Relaxed point defects in Zn2Ti3O8 (P63mc)

Each is one defect in a periodic cell, named by the atoms that it adds and removes. Nearby atoms may have rearranged, and its site needn't be the most stable one. Unless it was free, the lattice is the bulk crystal's, which may come from another functional.

One Zn vacancy (O48Ti18Zn11, charge -1, atomic moments summing to 0.9 μB), loosely relaxed in r2SCAN:
77
Lattice="-8.8744 -5.1236 0 0 -10.2472 0 -5.9162 0 9.3368" pbc="T T T"
O -7.093 -12.983 0.452
O -2.973 -10.082 0.47
O -8.878 -9.989 0.492
O -7.543 -7.753 0.471
O -4.315 -7.786 0.474
O -1.701 -7.807 0.493
O -5.903 -4.938 0.479
O -4.589 -2.66 0.478
O -1.33 -2.615 0.473
O -5.897 -10.251 0.602
O -8.852 -5.132 0.606
O -2.962 -5.123 0.606
Ti -7.393 -9.44 1.515
Ti -1.434 -9.369 1.51
Ti -5.892 -11.888 1.63
Ti -2.894 -6.81 1.55
Ti -1.463 -4.331 1.55
Ti -4.484 -9.375 1.681
Ti -8.902 -6.794 1.671
Ti -7.431 -4.32 1.655
Ti -4.373 -4.312 1.717
O -8.842 -13.683 2.514
O -7.361 -11.116 2.51
O -10.398 -11.073 2.558
O -4.464 -11.073 2.574
O -5.932 -8.594 2.565
O -7.423 -5.969 2.582
O -4.4 -5.968 2.561
O -10.303 -5.933 2.558
O -2.945 -3.451 2.555
O -8.867 -8.538 2.661
O -2.956 -8.544 2.661
O -5.9 -3.423 2.681
Zn -8.877 -11.948 3.57
Zn -5.905 -6.851 3.649
Zn -2.936 -1.699 3.589
Zn -8.857 -8.536 4.649
Zn -2.97 -8.529 4.65
Zn -5.917 -3.427 4.674
O -10.2 -12.716 5.126
O -7.557 -12.722 5.131
O -8.873 -10.428 5.126
O -10.502 -7.592 5.141
O -11.837 -5.3 5.137
O -4.28 -2.473 5.143
O -7.248 -7.593 5.187
O -4.594 -7.6 5.179
O -5.92 -5.298 5.186
O -11.855 -10.256 5.284
O -5.921 -10.231 5.288
O -8.87 -5.13 5.294
Ti -10.407 -11.083 6.258
Ti -7.366 -11.068 6.272
Ti -11.843 -8.591 6.27
Ti -10.319 -5.965 6.273
Ti -8.868 -3.459 6.262
Ti -4.483 -0.823 6.265
Ti -5.918 -8.548 6.377
Ti -7.411 -5.975 6.377
Ti -4.438 -5.971 6.375
O -13.34 -14.553 7.245
O -11.817 -11.924 7.236
O -13.27 -9.397 7.244
O -10.394 -9.419 7.202
O -7.375 -9.43 7.242
O -10.336 -4.278 7.211
O -7.452 -4.271 7.241
O -5.925 -1.665 7.203
O -8.884 -11.953 7.31
O -11.836 -6.828 7.315
O -8.902 -6.785 7.251
O -5.918 -6.834 7.313
Zn -11.79 -13.691 8.296
Zn -8.913 -8.557 8.288
Zn -5.927 -3.382 8.289
Zn -8.883 -11.952 9.317
Zn -11.836 -6.821 9.323

One Ti vacancy (O48Ti17Zn12, charge -4), loosely relaxed in r2SCAN:
77
Lattice="-8.8744 -5.1236 0 0 -10.2472 0 -5.9162 0 9.3368" pbc="T T T"
O -7.272 -12.905 0.535
O -8.883 -10.076 0.485
O -2.967 -10.077 0.507
O -7.551 -7.771 0.486
O -1.645 -7.772 0.486
O -4.309 -7.748 0.536
O -5.924 -4.945 0.489
O -4.592 -2.645 0.509
O -1.34 -2.642 0.489
O -5.925 -10.245 0.614
O -8.884 -5.118 0.612
O -2.974 -5.123 0.609
Ti -5.928 -11.913 1.626
Ti -7.372 -9.416 1.626
Ti -4.479 -9.406 1.613
Ti -1.455 -9.411 1.634
Ti -8.885 -6.796 1.599
Ti -2.974 -6.788 1.642
Ti -4.409 -4.281 1.627
Ti -1.518 -4.275 1.602
Ti -7.437 -4.282 1.651
O -10.404 -11.067 2.54
O -7.37 -11.08 2.54
O -7.443 -5.965 2.55
O -2.959 -3.454 2.545
O -8.885 -13.71 2.554
O -4.491 -11.071 2.561
O -5.934 -8.588 2.559
O -8.887 -8.533 2.64
O -10.318 -5.955 2.553
O -4.403 -5.941 2.566
O -2.97 -8.539 2.654
O -5.916 -3.421 2.664
Zn -8.94 -11.915 3.706
Zn -5.933 -6.829 3.689
Zn -2.972 -1.7 3.685
Zn -11.841 -13.649 4.726
Zn -8.888 -8.539 4.713
Zn -5.875 -3.441 4.744
O -10.124 -12.911 4.999
O -8.668 -10.391 4.999
O -10.492 -7.57 5.107
O -7.246 -7.616 5.136
O -4.608 -7.62 5.108
O -11.815 -5.288 5.134
O -5.957 -5.317 5.108
O -7.511 -2.492 5.135
O -4.29 -2.429 5.105
O -11.914 -10.199 5.227
O -5.898 -10.236 5.285
O -8.873 -5.142 5.285
Ti -7.507 -11.046 6.244
Ti -8.979 -3.343 6.245
Ti -11.693 -8.729 6.312
Ti -5.909 -8.594 6.286
Ti -10.301 -5.956 6.282
Ti -4.205 -5.999 6.312
Ti -7.391 -5.881 6.297
Ti -4.517 -0.904 6.292
O -13.377 -14.555 7.242
O -8.874 -6.752 7.243
O -7.412 -4.312 7.249
O -5.885 -1.671 7.247
O -8.71 -12.047 7.349
O -13.25 -9.427 7.25
O -7.348 -9.417 7.253
O -5.965 -6.858 7.321
O -11.832 -6.773 7.318
O -10.309 -4.295 7.25
O -12.026 -12.015 7.366
O -10.401 -9.195 7.371
Zn -11.843 -13.704 8.242
Zn -8.843 -8.506 8.236
Zn -5.891 -3.429 8.188
Zn -8.909 -11.939 9.24
Zn -11.839 -6.835 9.252
Zn -5.914 -6.834 9.256

One Ti vacancy (O48Ti17Zn12, charge -3, atomic moments summing to 0.8 μB), loosely relaxed in r2SCAN:
77
Lattice="-8.8744 -5.1236 0 0 -10.2472 0 -5.9162 0 9.3368" pbc="T T T"
O -7.263 -12.901 0.511
O -8.885 -10.07 0.482
O -2.967 -10.069 0.495
O -7.556 -7.771 0.481
O -4.307 -7.754 0.515
O -1.647 -7.768 0.483
O -5.925 -4.943 0.486
O -4.595 -2.647 0.502
O -1.342 -2.641 0.494
O -5.924 -10.246 0.61
O -8.884 -5.116 0.609
O -2.976 -5.119 0.606
Ti -5.927 -11.91 1.628
Ti -7.371 -9.416 1.629
Ti -4.483 -9.406 1.613
Ti -1.454 -9.415 1.634
Ti -8.884 -6.79 1.598
Ti -2.974 -6.782 1.64
Ti -4.407 -4.278 1.628
Ti -1.521 -4.277 1.602
Ti -7.442 -4.282 1.652
O -8.884 -13.7 2.548
O -10.406 -11.069 2.544
O -7.372 -11.082 2.539
O -4.488 -11.072 2.558
O -5.932 -8.585 2.558
O -8.886 -8.532 2.638
O -2.974 -8.537 2.648
O -10.32 -5.951 2.555
O -7.441 -5.959 2.553
O -4.404 -5.943 2.569
O -2.963 -3.461 2.558
O -5.919 -3.419 2.662
Zn -8.943 -11.913 3.704
Zn -5.933 -6.829 3.678
Zn -2.972 -1.701 3.672
Zn -11.844 -13.667 4.702
Zn -8.873 -8.53 4.691
Zn -5.891 -3.432 4.724
O -10.136 -12.909 5.007
O -8.679 -10.385 5.01
O -10.499 -7.591 5.113
O -7.232 -7.609 5.134
O -4.592 -7.604 5.119
O -11.816 -5.303 5.132
O -5.923 -5.312 5.121
O -7.517 -2.489 5.135
O -4.279 -2.461 5.116
O -11.853 -10.236 5.288
O -5.896 -10.242 5.287
O -8.87 -5.142 5.288
Ti -7.517 -11.051 6.242
Ti -8.985 -3.334 6.245
Ti -11.724 -8.677 6.316
Ti -5.916 -8.601 6.277
Ti -4.264 -6.003 6.328
Ti -10.302 -5.948 6.273
Ti -7.397 -5.881 6.301
Ti -4.519 -0.899 6.296
O -13.369 -14.554 7.235
O -13.245 -9.428 7.249
O -7.345 -9.41 7.247
O -8.872 -6.766 7.234
O -10.318 -4.301 7.244
O -7.408 -4.315 7.243
O -5.881 -1.675 7.24
O -5.947 -6.852 7.325
O -11.825 -6.794 7.321
O -12.01 -12.012 7.359
O -8.721 -12.042 7.351
O -10.389 -9.21 7.352
Zn -5.908 -3.419 8.206
Zn -11.847 -13.72 8.262
Zn -8.826 -8.501 8.255
Zn -8.908 -11.939 9.249
Zn -11.845 -6.828 9.265
Zn -5.92 -6.83 9.271

One interstitial O atom (O49Ti18Zn12, charge -1, atomic moments summing to 0.9 μB), loosely relaxed in r2SCAN:
79
Lattice="-8.8744 -5.1236 0 0 -10.2472 0 -5.9162 0 9.3368" pbc="T T T"
Zn -8.849 -11.965 0.065
O -8.904 -10.056 0.426
O -2.941 -10.055 0.426
O -7.583 -7.755 0.414
O -4.267 -7.763 0.42
O -1.389 -2.688 0.446
O -7.244 -12.949 0.472
O -5.917 -10.149 0.526
O -1.592 -7.821 0.454
O -4.579 -2.693 0.462
O -8.822 -5.106 0.646
O -3.03 -5.104 0.648
O -5.918 -4.954 0.577
Ti -5.902 -11.856 1.354
Ti -8.923 -6.791 1.509
Ti -2.918 -6.785 1.508
Ti -7.394 -9.401 1.616
Ti -4.455 -9.385 1.629
Ti -1.425 -9.428 1.61
Ti -1.554 -4.292 1.607
Ti -7.359 -4.342 1.85
Ti -4.489 -4.349 1.862
O -10.336 -11.091 2.486
O -7.383 -11.033 2.454
O -4.456 -11.025 2.462
O -5.926 -8.583 2.547
O -10.378 -5.968 2.497
O -8.854 -13.741 2.629
O -8.912 -8.573 2.626
O -2.933 -8.572 2.632
O -7.601 -6.175 2.612
O -4.241 -6.17 2.62
O -2.987 -3.498 2.636
O -5.895 -2.96 2.677
O -5.942 -4.812 3.135
Zn -8.84 -11.933 3.579
Zn -5.921 -6.9 3.626
Zn -3.009 -1.685 3.578
Zn -8.854 -8.521 4.616
Zn -2.982 -8.519 4.622
Zn -5.924 -3.395 4.718
O -10.218 -12.714 5.142
O -7.577 -12.734 5.147
O -8.863 -10.424 5.115
O -10.495 -7.589 5.137
O -11.85 -5.299 5.123
O -7.232 -7.569 5.183
O -4.602 -7.57 5.188
O -4.266 -2.487 5.153
O -11.87 -10.275 5.304
O -5.912 -10.243 5.271
O -8.846 -5.141 5.308
O -5.916 -5.225 5.477
Ti -10.41 -11.116 6.267
Ti -7.375 -11.083 6.254
Ti -11.814 -8.599 6.299
Ti -5.909 -8.594 6.328
Ti -10.318 -5.982 6.259
Ti -8.895 -3.468 6.317
Ti -4.473 -0.849 6.275
Ti -7.431 -5.965 6.383
Ti -4.41 -5.964 6.397
O -13.349 -14.568 7.238
O -10.365 -9.426 7.181
O -7.361 -9.434 7.215
O -10.352 -4.302 7.196
O -5.928 -1.687 7.19
O -11.797 -11.923 7.289
O -8.881 -11.947 7.31
O -13.19 -9.402 7.312
O -11.833 -6.824 7.319
O -8.914 -6.793 7.265
O -7.522 -4.28 7.317
O -5.916 -6.898 7.401
Zn -11.827 -13.751 8.33
Zn -8.883 -8.575 8.272
Zn -5.919 -3.434 8.267
Zn -8.908 -11.947 9.32
Zn -11.837 -6.831 9.33

One interstitial Zn atom (O48Ti18Zn13, charge +2), loosely relaxed in r2SCAN:
79
Lattice="-8.8744 -5.1236 0 0 -10.2472 0 -5.9162 0 9.3368" pbc="T T T"
O -7.274 -12.829 0.437
O -8.892 -10.015 0.435
O -2.947 -10.04 0.442
O -7.538 -7.687 0.438
O -4.288 -7.698 0.43
O -4.583 -2.594 0.434
O -5.919 -10.184 0.501
O -1.663 -7.721 0.468
O -5.913 -4.855 0.469
O -1.309 -2.608 0.472
O -8.875 -5.062 0.623
O -2.961 -5.061 0.621
Ti -5.937 -11.919 1.4
Ti -7.408 -9.303 1.386
Ti -4.407 -9.337 1.389
Ti -1.416 -9.316 1.638
Ti -8.922 -6.719 1.64
Ti -2.921 -6.718 1.645
Ti -7.418 -4.266 1.635
Ti -4.411 -4.268 1.639
Ti -1.544 -4.198 1.652
O -7.331 -10.995 2.523
O -4.508 -11.002 2.524
O -5.917 -8.552 2.519
O -7.433 -5.901 2.549
O -8.869 -13.636 2.551
O -10.379 -11.017 2.556
O -8.851 -8.492 2.618
O -2.983 -8.492 2.616
O -10.325 -5.889 2.556
O -4.403 -5.905 2.553
O -2.969 -3.386 2.558
O -5.917 -3.323 2.615
Zn -8.837 -11.87 3.616
Zn -5.918 -10.177 3.609
Zn -5.915 -6.807 3.611
Zn -2.997 -1.622 3.617
Zn -8.873 -8.469 4.644
Zn -2.956 -8.467 4.643
Zn -5.914 -3.35 4.639
O -10.193 -12.63 5.103
O -10.527 -7.532 5.102
O -5.904 -5.247 5.105
O -7.521 -12.612 5.153
O -8.824 -10.344 5.172
O -7.221 -7.566 5.153
O -4.611 -7.576 5.168
O -11.882 -5.226 5.154
O -8.877 -5.054 5.212
O -4.318 -2.364 5.174
O -11.832 -10.179 5.252
O -5.917 -10.179 5.412
Ti -7.469 -5.931 6.22
Ti -10.347 -5.837 6.223
Ti -8.819 -3.393 6.222
Ti -10.427 -11.061 6.258
Ti -11.771 -8.518 6.257
Ti -4.43 -5.83 6.263
Ti -7.442 -10.974 6.424
Ti -5.846 -8.461 6.424
Ti -4.467 -0.848 6.426
O -11.844 -11.841 7.203
O -10.389 -9.354 7.202
O -13.273 -9.335 7.202
O -8.897 -6.698 7.171
O -10.297 -4.213 7.167
O -7.443 -4.244 7.173
O -13.351 -14.497 7.308
O -8.895 -11.907 7.329
O -7.339 -9.325 7.302
O -11.806 -6.77 7.329
O -5.925 -6.731 7.329
O -5.944 -1.582 7.305
Zn -11.785 -13.619 8.212
Zn -8.882 -8.41 8.212
Zn -5.97 -3.374 8.217
Zn -8.847 -11.934 9.313
Zn -5.966 -6.775 9.316
Zn -11.822 -6.725 9.315

O in place of one Zn atom (O49Ti18Zn11, charge +2), loosely relaxed in r2SCAN:
78
Lattice="-8.8744 -5.1236 0 0 -10.2472 0 -5.9162 0 9.3368" pbc="T T T"
O -8.594 -11.79 0.146
O -7.487 -12.457 0.45
O -8.613 -10.505 0.439
O -2.98 -10.125 0.478
O -7.604 -7.902 0.48
O -4.343 -7.76 0.473
O -1.756 -7.84 0.468
O -6.056 -4.903 0.461
O -1.362 -2.783 0.459
O -4.737 -2.62 0.477
O -8.869 -5.177 0.619
O -3.007 -5.081 0.628
O -5.888 -10.225 0.689
Ti -4.408 -9.37 1.523
Ti -1.444 -9.381 1.565
Ti -9 -6.845 1.571
Ti -2.925 -6.801 1.57
Ti -4.527 -4.364 1.572
Ti -5.8 -11.837 1.793
Ti -7.239 -9.342 1.796
Ti -7.468 -4.468 1.775
Ti -1.692 -4.211 1.775
O -8.883 -13.705 2.522
O -10.395 -11.074 2.516
O -10.36 -6.008 2.506
O -4.471 -5.961 2.499
O -4.431 -11.042 2.63
O -8.92 -8.608 2.628
O -5.866 -8.554 2.627
O -2.947 -8.534 2.639
O -7.497 -6.054 2.603
O -3.083 -3.457 2.609
O -6.006 -3.408 2.628
O -7.318 -11.049 2.659
Zn -8.879 -11.947 3.629
Zn -5.866 -6.825 3.71
Zn -2.932 -1.658 3.705
Zn -11.811 -13.647 4.648
Zn -8.859 -8.521 4.686
Zn -5.893 -3.399 4.681
O -10.177 -12.701 5.134
O -7.528 -12.697 5.137
O -8.864 -10.409 5.144
O -10.497 -7.582 5.145
O -7.231 -7.588 5.143
O -4.553 -7.586 5.149
O -5.897 -5.275 5.122
O -11.804 -5.272 5.164
O -4.273 -2.443 5.158
O -11.809 -10.225 5.276
O -5.889 -10.218 5.288
O -8.852 -5.106 5.275
Ti -10.381 -11.073 6.272
Ti -7.346 -11.037 6.273
Ti -11.807 -8.569 6.291
Ti -5.89 -8.54 6.334
Ti -7.402 -5.953 6.316
Ti -10.29 -5.925 6.305
Ti -4.399 -5.945 6.301
Ti -8.823 -3.442 6.254
Ti -4.461 -0.797 6.286
O -11.819 -11.89 7.242
O -13.261 -9.397 7.237
O -10.375 -9.4 7.23
O -7.345 -9.399 7.23
O -8.862 -6.766 7.232
O -5.897 -6.803 7.231
O -10.262 -4.275 7.237
O -7.396 -4.269 7.233
O -5.902 -1.612 7.238
O -13.327 -14.508 7.261
O -8.857 -11.945 7.316
O -11.819 -6.809 7.33
Zn -11.765 -13.657 8.184
Zn -8.866 -8.522 8.217
Zn -5.886 -3.346 8.18
Zn -11.927 -6.847 9.293
Zn -8.947 -1.775 9.271

O in place of one Zn atom (O49Ti18Zn11, charge -2), loosely relaxed in r2SCAN:
78
Lattice="-8.8744 -5.1236 0 0 -10.2472 0 -5.9162 0 9.3368" pbc="T T T"
Zn -8.87 -11.954 0.014
Zn -3.001 -11.946 0
Zn -5.932 -6.884 0.048
O -7.247 -12.977 0.427
O -2.961 -10.059 0.445
O -8.946 -10.041 0.425
O -4.266 -7.786 0.444
O -7.564 -7.846 0.512
O -1.619 -7.771 0.522
O -5.917 -4.989 0.483
O -4.649 -2.63 0.502
O -1.361 -2.635 0.478
O -5.975 -10.286 0.649
O -8.897 -5.172 0.588
O -3.009 -5.129 0.589
Ti -4.49 -9.44 1.596
Ti -8.926 -6.803 1.599
Ti -7.477 -4.323 1.635
Ti -4.434 -4.319 1.599
Ti -1.561 -4.331 1.637
Ti -5.978 -11.941 1.668
Ti -7.405 -9.441 1.678
Ti -1.442 -9.404 1.655
Ti -2.961 -6.801 1.658
O -7.826 -11.336 2.196
O -4.382 -11.085 2.494
O -5.869 -8.509 2.495
O -7.458 -5.998 2.548
O -3 -3.465 2.547
O -8.883 -13.839 2.562
O -10.324 -5.982 2.571
O -4.423 -5.953 2.57
O -1.635 -5.909 2.562
O -8.897 -8.576 2.674
O -2.976 -8.56 2.665
O -5.952 -3.425 2.67
O -6.854 -10.813 3.137
Zn -5.938 -6.845 3.636
Zn -2.978 -1.722 3.641
Zn -3.005 -8.573 4.655
Zn -8.895 -8.507 4.667
Zn -5.899 -3.437 4.663
O -5.958 -5.315 5.145
O -10.542 -7.615 5.154
O -7.236 -7.631 5.157
O -4.596 -7.584 5.159
O -11.828 -5.315 5.175
O -4.308 -2.451 5.162
O -10.279 -12.76 5.253
O -8.879 -10.358 5.272
O -11.845 -10.254 5.274
O -5.911 -10.249 5.329
O -8.897 -5.13 5.285
O -7.5 -2.513 5.273
Ti -10.376 -11.091 6.211
Ti -7.399 -11.114 6.232
Ti -8.911 -3.428 6.208
Ti -11.84 -8.597 6.323
Ti -5.965 -8.597 6.343
Ti -4.393 -5.995 6.314
Ti -10.341 -5.947 6.333
Ti -7.437 -5.928 6.321
Ti -4.501 -0.85 6.362
O -13.342 -14.531 7.238
O -13.316 -9.412 7.204
O -8.884 -6.823 7.211
O -8.896 -11.961 7.327
O -11.865 -11.88 7.262
O -10.457 -9.424 7.263
O -7.338 -9.413 7.283
O -5.928 -6.831 7.345
O -10.315 -4.329 7.271
O -7.477 -4.334 7.258
O -5.909 -1.649 7.29
O -11.846 -6.848 7.361
Zn -11.83 -13.66 8.285
Zn -8.895 -8.563 8.29
Zn -5.966 -3.43 8.287

O in place of one Zn atom (O49Ti18Zn11, charge -4), loosely relaxed in r2SCAN:
78
Lattice="-8.8744 -5.1236 0 0 -10.2472 0 -5.9162 0 9.3368" pbc="T T T"
Zn -5.846 -6.78 0.004
Zn -8.916 -11.892 0.078
O -2.923 -10.064 0.405
O -8.754 -9.976 0.365
O -5.917 -4.902 0.441
O -4.594 -2.624 0.398
O -1.281 -2.568 0.374
O -7.257 -12.864 0.469
O -4.269 -7.769 0.486
O -7.486 -7.7 0.468
O -5.892 -10.238 0.568
O -1.631 -7.731 0.623
O -8.837 -5.09 0.577
O -2.948 -5.135 0.646
Ti -4.49 -9.292 1.532
Ti -4.42 -4.364 1.536
Ti -1.558 -4.152 1.487
Ti -5.817 -11.863 1.627
Ti -7.39 -9.486 1.646
Ti -1.448 -9.462 1.62
Ti -8.741 -6.746 1.572
Ti -7.476 -4.147 1.655
Ti -2.7 -6.725 2.099
O -10.043 -10.828 2.318
O -4.422 -11.083 2.526
O -7.235 -11.041 2.544
O -5.907 -8.568 2.543
O -10.276 -5.997 2.529
O -4.462 -5.92 2.541
O -2.971 -3.411 2.495
O -8.898 -13.781 2.57
O -2.987 -8.727 2.627
O -8.829 -8.455 2.609
O -7.396 -5.903 2.558
O -5.889 -3.399 2.636
Zn -5.934 -6.833 3.643
Zn -2.924 -1.716 3.624
O -11.334 -11.863 3.933
Zn -3.029 -8.594 4.629
Zn -8.89 -8.532 4.595
Zn -5.849 -3.462 4.613
O -8.906 -10.428 5.115
O -10.503 -7.609 5.136
O -4.691 -7.647 5.135
O -4.309 -2.421 5.139
O -7.269 -7.629 5.163
O -11.792 -5.316 5.175
O -5.927 -5.321 5.168
O -10.096 -13.154 5.332
O -5.919 -10.265 5.286
O -11.991 -10.071 5.254
O -8.814 -5.189 5.34
O -7.408 -2.546 5.309
Ti -10.511 -11.352 5.59
Ti -7.449 -11.037 6.231
Ti -5.843 -8.607 6.319
Ti -10.319 -5.861 6.331
Ti -4.422 -5.864 6.336
Ti -4.511 -0.935 6.299
Ti -11.653 -8.597 6.395
Ti -7.46 -6.061 6.352
Ti -8.672 -3.441 6.38
O -11.805 -11.936 6.997
O -13.31 -14.539 7.223
O -10.361 -9.422 7.224
O -7.357 -9.425 7.231
O -8.828 -11.985 7.276
O -13.244 -9.409 7.291
O -11.828 -6.82 7.345
O -8.887 -6.845 7.263
O -7.36 -4.44 7.349
O -5.902 -1.616 7.283
O -5.893 -6.873 7.371
O -10.242 -4.393 7.392
Zn -11.792 -13.594 8.227
Zn -8.865 -8.545 8.329
Zn -5.854 -3.365 8.264
Zn -8.888 -11.915 9.255

O in place of one Zn atom (O49Ti18Zn11, charge +1, atomic moments summing to 0.9 μB), loosely relaxed in r2SCAN:
78
Lattice="-8.8744 -5.1236 0 0 -10.2472 0 -5.9162 0 9.3368" pbc="T T T"
O -8.584 -11.789 0.282
O -7.407 -12.467 0.457
O -8.58 -10.442 0.453
O -2.995 -10.139 0.477
O -7.595 -7.886 0.486
O -1.796 -7.861 0.462
O -4.365 -7.765 0.477
O -6.047 -4.888 0.456
O -1.348 -2.783 0.454
O -4.719 -2.626 0.483
O -8.867 -5.164 0.608
O -2.995 -5.088 0.608
O -5.878 -10.22 0.706
Ti -4.407 -9.37 1.538
Ti -1.45 -9.37 1.536
Ti -2.924 -6.806 1.544
Ti -8.985 -6.832 1.572
Ti -4.505 -4.364 1.57
Ti -5.812 -11.848 1.794
Ti -7.254 -9.35 1.795
Ti -7.474 -4.421 1.755
Ti -1.663 -4.245 1.754
O -8.893 -13.706 2.524
O -10.404 -11.083 2.526
O -10.35 -6.011 2.5
O -4.471 -5.955 2.498
O -4.432 -11.043 2.631
O -8.922 -8.598 2.637
O -5.868 -8.559 2.632
O -2.938 -8.527 2.642
O -7.488 -6.019 2.584
O -3.05 -3.467 2.59
O -5.988 -3.42 2.639
O -7.291 -11.036 2.681
Zn -8.873 -11.945 3.609
Zn -5.874 -6.823 3.695
Zn -2.927 -1.66 3.677
Zn -11.816 -13.642 4.646
Zn -8.866 -8.526 4.683
Zn -5.897 -3.407 4.682
O -10.177 -12.704 5.13
O -7.531 -12.702 5.136
O -8.863 -10.413 5.14
O -10.5 -7.577 5.14
O -7.239 -7.588 5.142
O -5.901 -5.282 5.128
O -4.275 -2.443 5.147
O -4.562 -7.586 5.152
O -11.811 -5.271 5.164
O -11.817 -10.229 5.274
O -5.894 -10.224 5.29
O -8.86 -5.105 5.278
Ti -10.385 -11.074 6.267
Ti -7.349 -11.045 6.274
Ti -11.818 -8.572 6.279
Ti -5.898 -8.536 6.341
Ti -7.405 -5.964 6.325
Ti -4.413 -5.951 6.313
Ti -10.299 -5.924 6.299
Ti -8.829 -3.445 6.258
Ti -4.467 -0.8 6.283
O -11.816 -11.89 7.23
O -13.261 -9.393 7.226
O -10.388 -9.404 7.221
O -7.353 -9.403 7.226
O -8.872 -6.767 7.231
O -5.906 -6.81 7.239
O -10.274 -4.271 7.234
O -7.402 -4.273 7.228
O -5.905 -1.626 7.233
O -13.334 -14.511 7.255
O -8.861 -11.946 7.317
O -11.824 -6.81 7.329
Zn -11.784 -13.643 8.198
Zn -8.887 -8.53 8.21
Zn -5.886 -3.37 8.201
Zn -11.927 -6.832 9.301
Zn -8.94 -1.78 9.281

O in place of one Zn atom (O49Ti18Zn11, charge -3, atomic moments summing to 0.9 μB), loosely relaxed in r2SCAN:
78
Lattice="-8.8744 -5.1236 0 0 -10.2472 0 -5.9162 0 9.3368" pbc="T T T"
Zn -5.842 -6.797 0.01
Zn -8.885 -11.912 0.06
O -2.92 -10.063 0.416
O -8.766 -9.998 0.385
O -4.572 -2.631 0.415
O -1.286 -2.58 0.375
O -7.232 -12.877 0.47
O -4.243 -7.761 0.491
O -7.487 -7.718 0.461
O -5.886 -4.924 0.464
O -5.865 -10.231 0.573
O -1.618 -7.734 0.583
O -8.824 -5.101 0.58
O -2.934 -5.141 0.623
Ti -4.399 -4.365 1.539
Ti -1.541 -4.152 1.489
Ti -5.797 -11.869 1.636
Ti -7.375 -9.495 1.644
Ti -1.429 -9.483 1.616
Ti -4.478 -9.302 1.55
Ti -8.721 -6.757 1.57
Ti -7.458 -4.155 1.664
Ti -2.691 -6.752 1.956
O -10.111 -10.874 2.343
O -7.229 -11.053 2.535
O -4.406 -11.064 2.537
O -5.894 -8.564 2.542
O -10.266 -5.995 2.527
O -2.948 -3.417 2.495
O -8.885 -13.782 2.56
O -2.947 -8.655 2.642
O -8.83 -8.476 2.606
O -7.376 -5.919 2.557
O -4.369 -5.936 2.573
O -5.866 -3.404 2.641
Zn -5.908 -6.832 3.644
Zn -2.921 -1.719 3.628
O -11.345 -11.815 4.083
Zn -8.897 -8.521 4.593
Zn -5.847 -3.459 4.622
Zn -3.061 -8.606 4.659
O -8.898 -10.408 5.114
O -10.513 -7.606 5.141
O -4.7 -7.645 5.149
O -11.989 -10.078 5.247
O -7.278 -7.619 5.167
O -11.807 -5.321 5.174
O -5.933 -5.321 5.163
O -4.305 -2.426 5.151
O -10.135 -13.071 5.265
O -5.918 -10.259 5.286
O -8.837 -5.175 5.319
O -7.423 -2.537 5.279
Ti -10.483 -11.273 5.769
Ti -7.453 -11.035 6.203
Ti -5.856 -8.613 6.336
Ti -7.484 -6.065 6.331
Ti -10.339 -5.857 6.329
Ti -4.447 -5.87 6.348
Ti -8.691 -3.449 6.323
Ti -4.528 -0.934 6.313
Ti -11.679 -8.591 6.383
O -11.839 -11.922 7.051
O -13.322 -14.543 7.237
O -8.875 -11.972 7.237
O -10.377 -9.485 7.179
O -7.367 -9.427 7.232
O -13.257 -9.401 7.287
O -11.829 -6.826 7.349
O -8.908 -6.839 7.259
O -10.264 -4.352 7.345
O -7.392 -4.407 7.313
O -5.924 -1.624 7.274
O -5.913 -6.857 7.364
Zn -11.799 -13.597 8.248
Zn -8.882 -8.564 8.305
Zn -5.876 -3.377 8.263
Zn -8.879 -11.914 9.223

O in place of one Ti atom (O49Ti17Zn12, charge -2), loosely relaxed in r2SCAN:
78
Lattice="-8.8744 -5.1236 0 0 -10.2472 0 -5.9162 0 9.3368" pbc="T T T"
O -7.236 -12.912 0.474
O -8.873 -10.075 0.481
O -2.953 -10.07 0.468
O -7.548 -7.787 0.474
O -4.282 -7.775 0.478
O -1.62 -7.767 0.485
O -5.914 -4.972 0.48
O -4.591 -2.662 0.467
O -1.327 -2.656 0.493
O -5.926 -10.25 0.619
O -8.875 -5.127 0.594
O -2.959 -5.128 0.601
Ti -5.933 -11.918 1.633
Ti -7.374 -9.425 1.602
Ti -4.478 -9.411 1.614
Ti -1.434 -9.402 1.617
Ti -8.881 -6.796 1.596
Ti -2.955 -6.792 1.621
Ti -7.43 -4.298 1.616
Ti -4.407 -4.3 1.594
Ti -1.518 -4.276 1.621
O -8.864 -13.706 2.534
O -10.404 -11.073 2.55
O -7.365 -11.099 2.538
O -4.475 -11.082 2.538
O -7.44 -5.964 2.541
O -4.401 -5.964 2.546
O -10.308 -5.95 2.546
O -2.964 -3.456 2.543
O -5.915 -8.592 2.551
O -8.876 -8.537 2.644
O -2.962 -8.549 2.642
O -5.909 -3.429 2.641
Zn -5.939 -6.854 3.619
Zn -2.95 -1.682 3.616
Zn -8.943 -11.915 3.698
Zn -11.81 -13.673 4.672
Zn -8.852 -8.553 4.672
Zn -5.899 -3.426 4.661
O -10.114 -12.909 5.036
O -8.667 -10.402 5.04
O -10.483 -7.642 5.146
O -7.196 -7.627 5.126
O -11.783 -5.325 5.123
O -5.951 -5.323 5.083
O -7.495 -2.503 5.119
O -4.282 -2.431 5.081
O -11.961 -10.172 5.164
O -4.537 -7.594 5.15
O -5.858 -10.224 5.295
O -8.864 -5.185 5.296
Ti -11.885 -8.63 6.128
Ti -4.386 -5.887 6.128
Ti -7.466 -11.075 6.228
Ti -8.936 -3.368 6.23
Ti -5.927 -8.584 6.286
Ti -10.32 -5.949 6.284
Ti -7.448 -5.946 6.339
Ti -4.49 -0.823 6.337
O -13.355 -9.366 7.109
O -13.302 -14.494 7.235
O -7.353 -9.404 7.238
O -8.889 -6.853 7.236
O -10.324 -4.298 7.235
O -5.817 -1.653 7.25
O -11.809 -6.849 7.301
O -5.886 -6.841 7.305
O -7.397 -4.384 7.251
O -8.538 -12.149 7.372
O -10.622 -10.946 7.426
O -11.924 -11.647 7.491
O -10.665 -9.467 7.491
Zn -5.956 -3.398 8.218
Zn -11.805 -13.642 8.27
Zn -8.874 -8.575 8.274
Zn -8.899 -11.943 9.25
Zn -11.836 -6.857 9.263
Zn -5.899 -6.829 9.271
